Relaxed structures from a DFT study of an adlayer of atomic Cl on N-terminated ε-TaN(10-11)

They can include metastable forms and reference structures, such as a clean host or a free molecule. Learned potentials proposed many of the starting structures, and made any amorphous part.

A slab (Cl6N48Ta48), relaxed in rev-vdW-DF2 with the first 56 atoms held:
102
Lattice="10.7408 0 0 0 10.4199 0 0 0 25" pbc="T T F"
N 3.712 1.023 6
N 9.083 3.628 6
N 3.712 6.233 6
N 9.083 8.838 6
Ta 5.541 0 6.553
Ta 0.17 2.605 6.553
Ta 5.541 5.21 6.553
Ta 0.17 7.815 6.553
Ta 2.224 0 6.961
N 7.594 0.559 6.961
Ta 7.594 2.605 6.961
N 2.224 3.164 6.961
Ta 2.224 5.21 6.961
N 7.594 5.769 6.961
Ta 7.594 7.815 6.961
N 2.224 8.374 6.961
Ta 9.648 0 7.369
Ta 4.277 2.605 7.369
Ta 9.648 5.21 7.369
Ta 4.277 7.815 7.369
N 0.735 1.023 7.922
N 6.106 3.628 7.922
N 0.735 6.233 7.922
N 6.106 8.838 7.922
N 5.292 1.023 8.447
N 10.662 3.628 8.447
N 5.292 6.233 8.447
N 10.662 8.838 8.447
Ta 7.12 0 9
Ta 1.75 2.605 9
Ta 7.12 5.21 9
Ta 1.75 7.815 9
Ta 3.803 0 9.408
N 9.174 0.559 9.408
Ta 9.174 2.605 9.408
N 3.803 3.164 9.408
Ta 3.803 5.21 9.408
N 9.174 5.769 9.408
Ta 9.174 7.815 9.408
N 3.803 8.374 9.408
Ta 0.486 0 9.816
Ta 5.857 2.605 9.816
Ta 0.486 5.21 9.816
Ta 5.857 7.815 9.816
N 2.315 1.023 10.369
N 7.685 3.628 10.369
N 2.315 6.233 10.369
N 7.685 8.838 10.369
N 6.872 1.023 10.894
N 1.501 3.628 10.894
N 6.872 6.233 10.894
N 1.501 8.838 10.894
Ta 8.7 0 11.447
Ta 3.33 2.605 11.447
Ta 8.7 5.21 11.447
Ta 3.33 7.815 11.447
N 0.021 0.556 11.837
Ta 0.014 2.603 11.845
Ta 5.377 5.199 11.838
N 5.377 3.155 11.856
N 0.009 5.755 11.856
Ta 0.028 7.801 11.853
N 5.378 8.371 11.854
Ta 5.387 10.41 11.858
Ta 7.429 2.599 12.268
Ta 2.067 5.201 12.251
Ta 7.438 7.812 12.263
Ta 2.086 10.417 12.266
N 3.898 1.019 12.809
N 9.259 3.629 12.794
N 3.893 6.232 12.797
N 9.279 8.83 12.772
N 8.43 0.977 13.353
N 3.054 3.615 13.418
N 8.416 6.193 13.378
N 3.052 8.813 13.463
Ta 4.947 2.562 13.931
Ta 10.312 5.135 13.917
Ta 4.983 7.762 13.914
Ta 10.363 10.364 13.884
N 1.582 0.609 14.196
Ta 1.467 2.58 14.241
Ta 6.829 5.186 14.208
N 1.541 5.755 14.18
N 6.958 3.201 14.263
Ta 1.526 7.761 14.341
N 7.014 8.399 14.278
Ta 6.867 10.409 14.284
Ta 9.059 7.888 14.635
Ta 9.057 2.564 14.675
Ta 3.552 5.331 14.728
Ta 3.6 0.084 14.79
N 5.371 0.973 15.107
N 5.378 6.122 15.102
N 10.708 3.496 15.166
N 10.738 8.795 15.154
Cl 4.182 3.526 16.247
Cl 4.661 8.747 16.191
Cl 9.353 6.111 16.29
Cl 8.248 1.289 16.53
Cl 2.432 6.554 16.646
Cl 2.605 0.601 16.904

A slab (Cl8N48Ta48), relaxed in rev-vdW-DF2 with the first 56 atoms held:
104
Lattice="10.7408 0 0 0 10.4199 0 0 0 25" pbc="T T F"
N 3.712 1.023 6
N 9.083 3.628 6
N 3.712 6.233 6
N 9.083 8.838 6
Ta 5.541 0 6.553
Ta 0.17 2.605 6.553
Ta 5.541 5.21 6.553
Ta 0.17 7.815 6.553
Ta 2.224 0 6.961
N 7.594 0.559 6.961
Ta 7.594 2.605 6.961
N 2.224 3.164 6.961
Ta 2.224 5.21 6.961
N 7.594 5.769 6.961
Ta 7.594 7.815 6.961
N 2.224 8.374 6.961
Ta 9.648 0 7.369
Ta 4.277 2.605 7.369
Ta 9.648 5.21 7.369
Ta 4.277 7.815 7.369
N 0.735 1.023 7.922
N 6.106 3.628 7.922
N 0.735 6.233 7.922
N 6.106 8.838 7.922
N 5.292 1.023 8.447
N 10.662 3.628 8.447
N 5.292 6.233 8.447
N 10.662 8.838 8.447
Ta 7.12 0 9
Ta 1.75 2.605 9
Ta 7.12 5.21 9
Ta 1.75 7.815 9
Ta 3.803 0 9.408
N 9.174 0.559 9.408
Ta 9.174 2.605 9.408
N 3.803 3.164 9.408
Ta 3.803 5.21 9.408
N 9.174 5.769 9.408
Ta 9.174 7.815 9.408
N 3.803 8.374 9.408
Ta 0.486 0 9.816
Ta 5.857 2.605 9.816
Ta 0.486 5.21 9.816
Ta 5.857 7.815 9.816
N 2.315 1.023 10.369
N 7.685 3.628 10.369
N 2.315 6.233 10.369
N 7.685 8.838 10.369
N 6.872 1.023 10.894
N 1.501 3.628 10.894
N 6.872 6.233 10.894
N 1.501 8.838 10.894
Ta 8.7 0 11.447
Ta 3.33 2.605 11.447
Ta 8.7 5.21 11.447
Ta 3.33 7.815 11.447
N 0.011 0.554 11.85
Ta 0.011 2.598 11.843
N 5.382 3.159 11.85
Ta 5.381 5.203 11.843
N 0.011 5.764 11.85
Ta 0.011 7.808 11.844
N 5.382 8.369 11.85
Ta 5.381 10.413 11.843
Ta 7.452 2.599 12.257
Ta 2.082 5.204 12.257
Ta 7.452 7.809 12.257
Ta 2.081 10.414 12.257
N 3.893 1.017 12.805
N 9.263 3.622 12.805
N 3.893 6.227 12.805
N 9.264 8.832 12.805
N 8.431 1 13.434
N 3.06 3.605 13.434
N 8.431 6.21 13.434
N 3.061 8.815 13.434
Ta 4.968 2.547 13.909
Ta 10.338 5.151 13.909
Ta 4.968 7.757 13.909
Ta 10.338 10.362 13.909
N 1.577 0.594 14.185
Ta 1.462 2.58 14.223
N 6.948 3.199 14.185
Ta 6.832 5.185 14.223
N 1.578 5.804 14.184
Ta 1.462 7.79 14.224
N 6.948 8.409 14.184
Ta 6.832 10.395 14.224
Ta 3.579 0.071 14.784
Ta 8.948 2.677 14.784
Ta 3.579 5.282 14.783
Ta 8.95 7.886 14.783
N 5.377 0.916 15.097
N 0.007 3.521 15.097
N 5.378 6.126 15.097
N 0.007 8.731 15.097
Cl 9.805 0.86 16.187
Cl 4.432 3.464 16.187
Cl 9.802 6.068 16.187
Cl 4.434 8.674 16.187
Cl 2.642 0.765 16.872
Cl 8.01 3.374 16.871
Cl 2.639 5.978 16.87
Cl 8.011 8.58 16.871

A slab (Cl8N48Ta48), relaxed in rev-vdW-DF2 with the first 56 atoms held:
104
Lattice="10.7408 0 0 0 10.4199 0 0 0 25" pbc="T T F"
N 3.712 1.023 6
N 9.083 3.628 6
N 3.712 6.233 6
N 9.083 8.838 6
Ta 5.541 0 6.553
Ta 0.17 2.605 6.553
Ta 5.541 5.21 6.553
Ta 0.17 7.815 6.553
Ta 2.224 0 6.961
N 7.594 0.559 6.961
Ta 7.594 2.605 6.961
N 2.224 3.164 6.961
Ta 2.224 5.21 6.961
N 7.594 5.769 6.961
Ta 7.594 7.815 6.961
N 2.224 8.374 6.961
Ta 9.648 0 7.369
Ta 4.277 2.605 7.369
Ta 9.648 5.21 7.369
Ta 4.277 7.815 7.369
N 0.735 1.023 7.922
N 6.106 3.628 7.922
N 0.735 6.233 7.922
N 6.106 8.838 7.922
N 5.292 1.023 8.447
N 10.662 3.628 8.447
N 5.292 6.233 8.447
N 10.662 8.838 8.447
Ta 7.12 0 9
Ta 1.75 2.605 9
Ta 7.12 5.21 9
Ta 1.75 7.815 9
Ta 3.803 0 9.408
N 9.174 0.559 9.408
Ta 9.174 2.605 9.408
N 3.803 3.164 9.408
Ta 3.803 5.21 9.408
N 9.174 5.769 9.408
Ta 9.174 7.815 9.408
N 3.803 8.374 9.408
Ta 0.486 0 9.816
Ta 5.857 2.605 9.816
Ta 0.486 5.21 9.816
Ta 5.857 7.815 9.816
N 2.315 1.023 10.369
N 7.685 3.628 10.369
N 2.315 6.233 10.369
N 7.685 8.838 10.369
N 6.872 1.023 10.894
N 1.501 3.628 10.894
N 6.872 6.233 10.894
N 1.501 8.838 10.894
Ta 8.7 0 11.447
Ta 3.33 2.605 11.447
Ta 8.7 5.21 11.447
Ta 3.33 7.815 11.447
N 0.011 0.554 11.849
Ta 0.011 2.598 11.844
N 5.382 3.16 11.849
Ta 5.381 5.203 11.844
N 0.011 5.764 11.85
Ta 0.011 7.808 11.844
N 5.382 8.369 11.85
Ta 5.381 10.413 11.844
Ta 7.452 2.599 12.257
Ta 2.082 5.205 12.258
Ta 7.451 7.809 12.258
Ta 2.081 10.415 12.257
N 3.893 1.017 12.804
N 9.264 3.622 12.805
N 3.893 6.227 12.805
N 9.263 8.832 12.805
N 8.431 1 13.434
N 3.062 3.605 13.435
N 8.431 6.21 13.434
N 3.06 8.815 13.433
Ta 4.969 2.546 13.907
Ta 10.339 5.151 13.908
Ta 4.967 7.757 13.909
Ta 10.339 10.361 13.908
N 1.578 0.594 14.184
Ta 1.462 2.58 14.223
N 6.948 3.2 14.184
Ta 6.832 5.186 14.223
N 1.577 5.804 14.184
Ta 1.462 7.791 14.223
N 6.947 8.408 14.186
Ta 6.832 10.395 14.223
Ta 3.578 0.071 14.782
Ta 8.95 2.675 14.783
Ta 3.579 5.281 14.783
Ta 8.951 7.886 14.784
N 5.377 0.915 15.097
N 0.007 3.521 15.097
N 5.377 6.128 15.096
N 0.008 8.732 15.097
Cl 9.804 0.858 16.186
Cl 4.445 3.467 16.185
Cl 9.807 6.069 16.186
Cl 4.422 8.673 16.188
Cl 2.642 0.781 16.867
Cl 8.018 3.375 16.871
Cl 2.647 5.972 16.873
Cl 8.016 8.582 16.872

A slab (Cl8N48Ta48), relaxed in rev-vdW-DF2 with the first 56 atoms held:
104
Lattice="10.7408 0 0 0 10.4199 0 0 0 25" pbc="T T F"
N 3.712 1.023 6
N 9.083 3.628 6
N 3.712 6.233 6
N 9.083 8.838 6
Ta 5.541 0 6.553
Ta 0.17 2.605 6.553
Ta 5.541 5.21 6.553
Ta 0.17 7.815 6.553
Ta 2.224 0 6.961
N 7.594 0.559 6.961
Ta 7.594 2.605 6.961
N 2.224 3.164 6.961
Ta 2.224 5.21 6.961
N 7.594 5.769 6.961
Ta 7.594 7.815 6.961
N 2.224 8.374 6.961
Ta 9.648 0 7.369
Ta 4.277 2.605 7.369
Ta 9.648 5.21 7.369
Ta 4.277 7.815 7.369
N 0.735 1.023 7.922
N 6.106 3.628 7.922
N 0.735 6.233 7.922
N 6.106 8.838 7.922
N 5.292 1.023 8.447
N 10.662 3.628 8.447
N 5.292 6.233 8.447
N 10.662 8.838 8.447
Ta 7.12 0 9
Ta 1.75 2.605 9
Ta 7.12 5.21 9
Ta 1.75 7.815 9
Ta 3.803 0 9.408
N 9.174 0.559 9.408
Ta 9.174 2.605 9.408
N 3.803 3.164 9.408
Ta 3.803 5.21 9.408
N 9.174 5.769 9.408
Ta 9.174 7.815 9.408
N 3.803 8.374 9.408
Ta 0.486 0 9.816
Ta 5.857 2.605 9.816
Ta 0.486 5.21 9.816
Ta 5.857 7.815 9.816
N 2.315 1.023 10.369
N 7.685 3.628 10.369
N 2.315 6.233 10.369
N 7.685 8.838 10.369
N 6.872 1.023 10.894
N 1.501 3.628 10.894
N 6.872 6.233 10.894
N 1.501 8.838 10.894
Ta 8.7 0 11.447
Ta 3.33 2.605 11.447
Ta 8.7 5.21 11.447
Ta 3.33 7.815 11.447
Ta 5.391 -0.001 11.841
N 0.021 0.564 11.847
Ta 0.016 2.603 11.845
N 5.389 3.169 11.844
N 0.007 5.768 11.848
Ta 0.004 7.811 11.826
N 5.381 8.367 11.837
Ta 5.374 5.212 11.869
Ta 7.469 2.587 12.243
Ta 7.453 7.807 12.232
Ta 2.091 0.001 12.27
Ta 2.066 5.206 12.276
N 3.922 1.025 12.793
N 9.265 3.624 12.782
N 3.866 6.236 12.825
N 9.268 8.833 12.785
N 8.443 0.979 13.444
N 3.087 3.587 13.442
N 8.4 6.195 13.423
N 3.06 8.819 13.429
Ta 5.032 2.542 13.905
Ta 10.301 5.172 13.907
Ta 4.978 7.806 13.87
Ta 10.378 10.371 13.898
N 6.999 3.195 14.146
N 1.622 0.629 14.211
N 1.554 5.796 14.216
N 6.945 8.358 14.156
Ta 1.474 2.614 14.325
Ta 6.801 5.196 14.261
Ta 1.457 7.803 14.273
Ta 6.876 10.36 14.298
Ta 8.923 7.913 14.711
Ta 3.68 0.062 14.775
Ta 8.954 2.652 14.781
Ta 3.596 5.235 14.767
N 5.402 0.915 15.14
N 10.648 3.59 15.067
N 5.357 6.263 15.078
N 10.733 8.736 15.102
Cl 5.072 3.704 16.138
Cl 10.092 0.919 16.171
Cl 9.547 6.121 16.237
Cl 2.936 7.264 16.297
Cl 2.21 3.947 16.465
Cl 7.848 9.137 16.622
Cl 8.087 3.124 16.944
Cl 3.001 0.055 16.984

A slab (Cl9N48Ta48), relaxed in rev-vdW-DF2 with the first 56 atoms held:
105
Lattice="10.7408 0 0 0 10.4199 0 0 0 25" pbc="T T F"
N 3.712 1.023 6
N 9.083 3.628 6
N 3.712 6.233 6
N 9.083 8.838 6
Ta 5.541 0 6.553
Ta 0.17 2.605 6.553
Ta 5.541 5.21 6.553
Ta 0.17 7.815 6.553
Ta 2.224 0 6.961
N 7.594 0.559 6.961
Ta 7.594 2.605 6.961
N 2.224 3.164 6.961
Ta 2.224 5.21 6.961
N 7.594 5.769 6.961
Ta 7.594 7.815 6.961
N 2.224 8.374 6.961
Ta 9.648 0 7.369
Ta 4.277 2.605 7.369
Ta 9.648 5.21 7.369
Ta 4.277 7.815 7.369
N 0.735 1.023 7.922
N 6.106 3.628 7.922
N 0.735 6.233 7.922
N 6.106 8.838 7.922
N 5.292 1.023 8.447
N 10.662 3.628 8.447
N 5.292 6.233 8.447
N 10.662 8.838 8.447
Ta 7.12 0 9
Ta 1.75 2.605 9
Ta 7.12 5.21 9
Ta 1.75 7.815 9
Ta 3.803 0 9.408
N 9.174 0.559 9.408
Ta 9.174 2.605 9.408
N 3.803 3.164 9.408
Ta 3.803 5.21 9.408
N 9.174 5.769 9.408
Ta 9.174 7.815 9.408
N 3.803 8.374 9.408
Ta 0.486 0 9.816
Ta 5.857 2.605 9.816
Ta 0.486 5.21 9.816
Ta 5.857 7.815 9.816
N 2.315 1.023 10.369
N 7.685 3.628 10.369
N 2.315 6.233 10.369
N 7.685 8.838 10.369
N 6.872 1.023 10.894
N 1.501 3.628 10.894
N 6.872 6.233 10.894
N 1.501 8.838 10.894
Ta 8.7 0 11.447
Ta 3.33 2.605 11.447
Ta 8.7 5.21 11.447
Ta 3.33 7.815 11.447
N 0.015 0.568 11.835
N 5.38 3.162 11.844
Ta 5.38 5.205 11.832
N 0.014 5.767 11.841
Ta 0.014 7.812 11.849
N 5.39 8.378 11.847
Ta 5.382 10.416 11.836
Ta 0.001 2.611 11.861
Ta 2.094 5.197 12.242
Ta 2.096 10.41 12.235
Ta 7.446 2.601 12.263
Ta 7.459 7.815 12.278
N 3.891 1.015 12.777
N 9.245 3.639 12.826
N 3.906 6.222 12.79
N 9.272 8.84 12.803
N 8.455 0.997 13.437
N 3.03 3.583 13.444
N 3.056 8.796 13.422
N 8.443 6.216 13.492
Ta 4.945 2.551 13.898
Ta 10.376 5.186 13.893
Ta 4.989 7.765 13.899
Ta 10.377 10.387 13.891
N 1.622 0.601 14.136
N 6.922 3.162 14.181
N 1.611 5.794 14.152
Ta 1.465 7.79 14.239
N 6.968 8.458 14.204
Ta 6.839 0.014 14.306
Ta 1.401 2.593 14.262
Ta 6.846 5.179 14.309
Ta 3.561 0.036 14.776
Ta 8.908 2.633 14.802
Ta 3.579 5.287 14.763
Ta 8.991 7.92 14.807
N 5.259 0.951 15.059
N 10.688 3.598 15.096
N 5.372 6.136 15.096
N 0.034 8.8 15.083
Cl 10.388 1.065 16.141
Cl 10.219 6.229 16.143
Cl 4.369 3.468 16.188
Cl 4.516 8.674 16.18
Cl 7.537 1.264 16.451
Cl 7.868 4.402 16.494
Cl 2.693 6.072 16.844
Cl 2.713 0.662 16.913
Cl 8.088 8.324 16.946

A slab (Cl9N48Ta48), relaxed in rev-vdW-DF2 with the first 56 atoms held:
105
Lattice="10.7408 0 0 0 10.4199 0 0 0 25" pbc="T T F"
N 3.712 1.023 6
N 9.083 3.628 6
N 3.712 6.233 6
N 9.083 8.838 6
Ta 5.541 0 6.553
Ta 0.17 2.605 6.553
Ta 5.541 5.21 6.553
Ta 0.17 7.815 6.553
Ta 2.224 0 6.961
N 7.594 0.559 6.961
Ta 7.594 2.605 6.961
N 2.224 3.164 6.961
Ta 2.224 5.21 6.961
N 7.594 5.769 6.961
Ta 7.594 7.815 6.961
N 2.224 8.374 6.961
Ta 9.648 0 7.369
Ta 4.277 2.605 7.369
Ta 9.648 5.21 7.369
Ta 4.277 7.815 7.369
N 0.735 1.023 7.922
N 6.106 3.628 7.922
N 0.735 6.233 7.922
N 6.106 8.838 7.922
N 5.292 1.023 8.447
N 10.662 3.628 8.447
N 5.292 6.233 8.447
N 10.662 8.838 8.447
Ta 7.12 0 9
Ta 1.75 2.605 9
Ta 7.12 5.21 9
Ta 1.75 7.815 9
Ta 3.803 0 9.408
N 9.174 0.559 9.408
Ta 9.174 2.605 9.408
N 3.803 3.164 9.408
Ta 3.803 5.21 9.408
N 9.174 5.769 9.408
Ta 9.174 7.815 9.408
N 3.803 8.374 9.408
Ta 0.486 0 9.816
Ta 5.857 2.605 9.816
Ta 0.486 5.21 9.816
Ta 5.857 7.815 9.816
N 2.315 1.023 10.369
N 7.685 3.628 10.369
N 2.315 6.233 10.369
N 7.685 8.838 10.369
N 6.872 1.023 10.894
N 1.501 3.628 10.894
N 6.872 6.233 10.894
N 1.501 8.838 10.894
Ta 8.7 0 11.447
Ta 3.33 2.605 11.447
Ta 8.7 5.21 11.447
Ta 3.33 7.815 11.447
N 0.019 0.563 11.848
Ta 0.012 2.601 11.836
N 5.386 3.172 11.835
N 0.009 5.767 11.844
Ta 0.01 7.81 11.832
N 5.385 8.372 11.842
Ta 5.385 10.417 11.85
Ta 5.372 5.215 11.861
Ta 7.466 2.595 12.235
Ta 7.465 7.802 12.242
Ta 2.089 0 12.279
Ta 2.076 5.206 12.263
N 3.903 1.026 12.803
N 9.261 3.62 12.777
N 3.874 6.243 12.827
N 9.277 8.827 12.791
N 8.426 0.982 13.423
N 3.084 3.601 13.437
N 8.4 6.188 13.445
N 3.073 8.821 13.494
Ta 5.006 2.573 13.891
Ta 10.315 5.155 13.899
Ta 5.006 7.791 13.894
Ta 10.361 10.369 13.899
N 6.991 3.207 14.137
N 1.597 0.643 14.204
N 1.551 5.767 14.183
N 6.982 8.4 14.152
Ta 6.835 10.395 14.241
Ta 1.47 2.619 14.307
Ta 6.772 5.198 14.263
Ta 1.477 7.784 14.31
Ta 3.62 0.105 14.808
Ta 8.931 2.641 14.776
Ta 3.537 5.238 14.803
Ta 8.949 7.892 14.763
N 5.404 0.986 15.084
N 10.629 3.556 15.059
N 5.316 6.204 15.097
N 0.003 8.74 15.096
Cl 5.016 3.672 16.142
Cl 4.85 8.834 16.144
Cl 9.887 0.859 16.178
Cl 9.736 6.073 16.19
Cl 2.165 3.865 16.454
Cl 2.499 7.004 16.496
Cl 8.062 8.683 16.843
Cl 2.718 0.508 16.947
Cl 8.082 3.266 16.914

A slab (Cl9N48Ta48), relaxed in rev-vdW-DF2 with the first 56 atoms held:
105
Lattice="10.7408 0 0 0 10.4199 0 0 0 25" pbc="T T F"
N 3.712 1.023 6
N 9.083 3.628 6
N 3.712 6.233 6
N 9.083 8.838 6
Ta 5.541 0 6.553
Ta 0.17 2.605 6.553
Ta 5.541 5.21 6.553
Ta 0.17 7.815 6.553
Ta 2.224 0 6.961
N 7.594 0.559 6.961
Ta 7.594 2.605 6.961
N 2.224 3.164 6.961
Ta 2.224 5.21 6.961
N 7.594 5.769 6.961
Ta 7.594 7.815 6.961
N 2.224 8.374 6.961
Ta 9.648 0 7.369
Ta 4.277 2.605 7.369
Ta 9.648 5.21 7.369
Ta 4.277 7.815 7.369
N 0.735 1.023 7.922
N 6.106 3.628 7.922
N 0.735 6.233 7.922
N 6.106 8.838 7.922
N 5.292 1.023 8.447
N 10.662 3.628 8.447
N 5.292 6.233 8.447
N 10.662 8.838 8.447
Ta 7.12 0 9
Ta 1.75 2.605 9
Ta 7.12 5.21 9
Ta 1.75 7.815 9
Ta 3.803 0 9.408
N 9.174 0.559 9.408
Ta 9.174 2.605 9.408
N 3.803 3.164 9.408
Ta 3.803 5.21 9.408
N 9.174 5.769 9.408
Ta 9.174 7.815 9.408
N 3.803 8.374 9.408
Ta 0.486 0 9.816
Ta 5.857 2.605 9.816
Ta 0.486 5.21 9.816
Ta 5.857 7.815 9.816
N 2.315 1.023 10.369
N 7.685 3.628 10.369
N 2.315 6.233 10.369
N 7.685 8.838 10.369
N 6.872 1.023 10.894
N 1.501 3.628 10.894
N 6.872 6.233 10.894
N 1.501 8.838 10.894
Ta 8.7 0 11.447
Ta 3.33 2.605 11.447
Ta 8.7 5.21 11.447
Ta 3.33 7.815 11.447
N 0.023 0.568 11.845
Ta 0.011 2.606 11.841
N 5.387 3.172 11.837
N 0.009 5.766 11.843
Ta 0.011 7.81 11.831
N 5.383 8.371 11.839
Ta 5.37 5.214 11.861
Ta 5.389 10.416 11.852
Ta 7.467 2.592 12.243
Ta 7.46 7.802 12.229
Ta 2.1 -0.001 12.27
Ta 2.071 5.206 12.267
N 3.914 1.024 12.8
N 9.26 3.625 12.779
N 3.869 6.24 12.826
N 9.28 8.835 12.783
N 3.075 3.596 13.445
N 8.397 6.191 13.421
N 8.433 0.973 13.456
N 3.071 8.819 13.487
Ta 5.012 2.569 13.895
Ta 10.298 5.173 13.899
Ta 4.995 7.785 13.889
Ta 10.394 10.379 13.893
N 6.995 3.213 14.144
N 6.974 8.362 14.146
N 1.622 0.651 14.186
N 1.542 5.771 14.188
Ta 1.457 2.629 14.326
Ta 6.771 5.204 14.258
Ta 1.473 7.788 14.311
Ta 6.856 10.377 14.307
Ta 8.946 7.908 14.706
Ta 3.623 0.108 14.804
Ta 8.943 2.651 14.786
Ta 3.531 5.234 14.805
N 5.408 0.98 15.097
N 10.618 3.607 15.071
N 5.309 6.199 15.097
N 10.739 8.745 15.103
Cl 5.02 3.672 16.149
Cl 4.807 8.81 16.135
Cl 10.117 0.945 16.159
Cl 9.527 6.115 16.234
Cl 2.164 3.854 16.461
Cl 2.455 6.995 16.512
Cl 7.978 9.172 16.607
Cl 2.727 0.511 16.949
Cl 8.063 3.104 16.943

A slab (Cl10N48Ta48), relaxed in rev-vdW-DF2 with the first 56 atoms held:
106
Lattice="10.7408 0 0 0 10.4199 0 0 0 25" pbc="T T F"
N 3.712 1.023 6
N 9.083 3.628 6
N 3.712 6.233 6
N 9.083 8.838 6
Ta 5.541 0 6.553
Ta 0.17 2.605 6.553
Ta 5.541 5.21 6.553
Ta 0.17 7.815 6.553
Ta 2.224 0 6.961
N 7.594 0.559 6.961
Ta 7.594 2.605 6.961
N 2.224 3.164 6.961
Ta 2.224 5.21 6.961
N 7.594 5.769 6.961
Ta 7.594 7.815 6.961
N 2.224 8.374 6.961
Ta 9.648 0 7.369
Ta 4.277 2.605 7.369
Ta 9.648 5.21 7.369
Ta 4.277 7.815 7.369
N 0.735 1.023 7.922
N 6.106 3.628 7.922
N 0.735 6.233 7.922
N 6.106 8.838 7.922
N 5.292 1.023 8.447
N 10.662 3.628 8.447
N 5.292 6.233 8.447
N 10.662 8.838 8.447
Ta 7.12 0 9
Ta 1.75 2.605 9
Ta 7.12 5.21 9
Ta 1.75 7.815 9
Ta 3.803 0 9.408
N 9.174 0.559 9.408
Ta 9.174 2.605 9.408
N 3.803 3.164 9.408
Ta 3.803 5.21 9.408
N 9.174 5.769 9.408
Ta 9.174 7.815 9.408
N 3.803 8.374 9.408
Ta 0.486 0 9.816
Ta 5.857 2.605 9.816
Ta 0.486 5.21 9.816
Ta 5.857 7.815 9.816
N 2.315 1.023 10.369
N 7.685 3.628 10.369
N 2.315 6.233 10.369
N 7.685 8.838 10.369
N 6.872 1.023 10.894
N 1.501 3.628 10.894
N 6.872 6.233 10.894
N 1.501 8.838 10.894
Ta 8.7 0 11.447
Ta 3.33 2.605 11.447
Ta 8.7 5.21 11.447
Ta 3.33 7.815 11.447
N 0.022 0.578 11.831
N 5.382 3.178 11.828
Ta 5.372 5.22 11.85
N 0.015 5.772 11.836
Ta 0.014 7.817 11.837
N 5.393 8.377 11.843
Ta 5.385 10.418 11.841
Ta -0.001 2.614 11.851
Ta 7.456 2.6 12.237
Ta 2.092 5.199 12.251
Ta 7.477 7.806 12.261
Ta 2.102 10.416 12.251
N 3.898 1.024 12.771
N 9.244 3.637 12.792
N 3.892 6.234 12.819
N 9.288 8.842 12.789
N 8.436 0.98 13.423
N 3.045 3.571 13.466
N 8.424 6.202 13.502
N 3.07 8.798 13.48
Ta 4.981 2.579 13.876
Ta 10.358 5.203 13.888
Ta 5.036 7.796 13.892
Ta 10.39 10.413 13.883
N 1.639 0.65 14.144
N 6.962 3.175 14.137
N 1.59 5.774 14.151
N 7.008 8.441 14.161
Ta 6.829 0.004 14.329
Ta 1.468 7.796 14.33
Ta 1.387 2.628 14.362
Ta 6.799 5.194 14.351
Ta 3.598 0.071 14.785
Ta 8.897 2.608 14.771
Ta 3.542 5.233 14.792
Ta 8.997 7.937 14.791
N 5.271 1.021 15.049
N 10.544 3.646 15.071
N 5.324 6.198 15.101
N 0.03 8.839 15.084
Cl 10.476 1.132 16.15
Cl 4.906 3.621 16.143
Cl 10.257 6.28 16.137
Cl 5.005 8.887 16.143
Cl 2.656 7.052 16.449
Cl 7.576 1.267 16.462
Cl 2.095 3.908 16.475
Cl 7.951 4.453 16.46
Cl 8.139 8.351 16.948
Cl 2.737 0.397 16.958

A slab (Cl10N48Ta48), relaxed in rev-vdW-DF2 with the first 56 atoms held:
106
Lattice="10.7408 0 0 0 10.4199 0 0 0 25" pbc="T T F"
N 3.712 1.023 6
N 9.083 3.628 6
N 3.712 6.233 6
N 9.083 8.838 6
Ta 5.541 0 6.553
Ta 0.17 2.605 6.553
Ta 5.541 5.21 6.553
Ta 0.17 7.815 6.553
Ta 2.224 0 6.961
N 7.594 0.559 6.961
Ta 7.594 2.605 6.961
N 2.224 3.164 6.961
Ta 2.224 5.21 6.961
N 7.594 5.769 6.961
Ta 7.594 7.815 6.961
N 2.224 8.374 6.961
Ta 9.648 0 7.369
Ta 4.277 2.605 7.369
Ta 9.648 5.21 7.369
Ta 4.277 7.815 7.369
N 0.735 1.023 7.922
N 6.106 3.628 7.922
N 0.735 6.233 7.922
N 6.106 8.838 7.922
N 5.292 1.023 8.447
N 10.662 3.628 8.447
N 5.292 6.233 8.447
N 10.662 8.838 8.447
Ta 7.12 0 9
Ta 1.75 2.605 9
Ta 7.12 5.21 9
Ta 1.75 7.815 9
Ta 3.803 0 9.408
N 9.174 0.559 9.408
Ta 9.174 2.605 9.408
N 3.803 3.164 9.408
Ta 3.803 5.21 9.408
N 9.174 5.769 9.408
Ta 9.174 7.815 9.408
N 3.803 8.374 9.408
Ta 0.486 0 9.816
Ta 5.857 2.605 9.816
Ta 0.486 5.21 9.816
Ta 5.857 7.815 9.816
N 2.315 1.023 10.369
N 7.685 3.628 10.369
N 2.315 6.233 10.369
N 7.685 8.838 10.369
N 6.872 1.023 10.894
N 1.501 3.628 10.894
N 6.872 6.233 10.894
N 1.501 8.838 10.894
Ta 8.7 0 11.447
Ta 3.33 2.605 11.447
Ta 8.7 5.21 11.447
Ta 3.33 7.815 11.447
Ta 5.373 0.01 11.85
N 0.015 0.562 11.836
Ta 0.014 2.607 11.837
N 5.393 3.167 11.843
Ta 5.385 5.208 11.841
N 0.022 5.788 11.831
N 5.382 8.388 11.828
Ta 0 7.824 11.85
Ta 7.455 7.809 12.236
Ta 7.477 2.596 12.26
Ta 2.101 5.206 12.25
Ta 2.092 10.409 12.251
N 3.893 1.025 12.819
N 9.288 3.632 12.789
N 3.897 6.234 12.771
N 9.244 8.847 12.793
N 8.435 6.189 13.423
N 8.423 0.992 13.504
N 3.069 3.589 13.48
N 3.046 8.781 13.466
Ta 5.036 2.587 13.891
Ta 10.389 5.203 13.883
Ta 4.98 7.788 13.876
Ta 10.359 10.412 13.887
N 1.638 5.86 14.144
N 6.962 8.384 14.137
N 1.591 0.564 14.15
N 7.008 3.231 14.161
Ta 1.467 2.585 14.331
Ta 6.828 5.214 14.329
Ta 1.388 7.837 14.361
Ta 6.798 10.403 14.351
Ta 3.543 0.024 14.791
Ta 8.997 2.727 14.792
Ta 3.597 5.28 14.785
Ta 8.897 7.819 14.77
N 5.325 0.989 15.1
N 0.03 3.629 15.085
N 5.268 6.231 15.05
N 10.545 8.856 15.07
Cl 10.26 1.069 16.135
Cl 5.007 3.677 16.142
Cl 4.91 8.835 16.143
Cl 10.474 6.342 16.15
Cl 2.657 1.841 16.449
Cl 7.574 6.471 16.462
Cl 2.097 9.115 16.473
Cl 7.957 9.657 16.458
Cl 8.134 3.125 16.949
Cl 2.727 5.589 16.956
